Relaxed surfaces of PbTi13N13 (P4/nmm)

Miller indices refer to the conventional cell with roughly a = 4.2 Å, c = 32.5 Å. A slab's termination, or an adsorbate's site, needn't be the most stable one. Unless it was free, the lattice is the bulk crystal's, which may come from another functional.

A (001) slab (26 N, 2 Pb and 26 Ti atoms), relaxed in r2SCAN with the first 42 atoms held:
54
Lattice="4.2122 0 0 0 4.2122 0 0 0 44.2419" pbc="T T F"
N 3.159 1.053 11.45
N 1.053 3.159 11.45
Ti 1.053 1.053 11.516
Ti 3.159 3.159 11.488
N 1.053 1.053 13.537
Ti 3.159 1.053 13.573
Ti 1.053 3.159 13.573
N 3.159 3.159 13.553
Ti 1.053 1.053 15.675
N 3.159 1.053 15.698
N 1.053 3.159 15.698
Ti 3.159 3.159 15.689
N 1.053 1.053 17.798
Ti 3.159 1.053 17.821
Ti 1.053 3.159 17.821
N 3.159 3.159 17.803
Ti 1.053 1.053 19.926
N 3.159 1.053 19.933
N 1.053 3.159 19.933
Ti 3.159 3.159 19.925
Ti 3.159 1.053 22.044
Ti 1.053 3.159 22.044
N 1.053 1.053 22.051
N 3.159 3.159 22.051
Ti 1.053 1.053 24.171
N 3.159 1.053 24.171
N 1.053 3.159 24.171
Ti 3.159 3.159 24.171
N 1.053 1.053 26.29
Ti 3.159 1.053 26.297
Ti 1.053 3.159 26.297
N 3.159 3.159 26.29
Ti 1.053 1.053 28.416
N 3.159 1.053 28.408
N 1.053 3.159 28.408
Ti 3.159 3.159 28.415
N 1.053 1.053 30.539
Ti 3.159 1.053 30.521
Ti 1.053 3.159 30.521
N 3.159 3.159 30.544
N 3.159 1.053 32.643
N 1.053 3.159 32.643
Pb 1.053 1.053 7.209
Pb 3.159 3.159 8.478
Ti 1.053 1.053 32.669
Ti 3.159 3.159 32.671
N 1.053 1.053 34.783
Ti 3.159 1.053 34.755
Ti 1.053 3.159 34.755
N 3.159 3.159 34.783
Ti 1.053 1.053 36.772
Ti 3.159 3.159 36.772
N 3.159 1.053 36.944
N 1.053 3.159 36.944
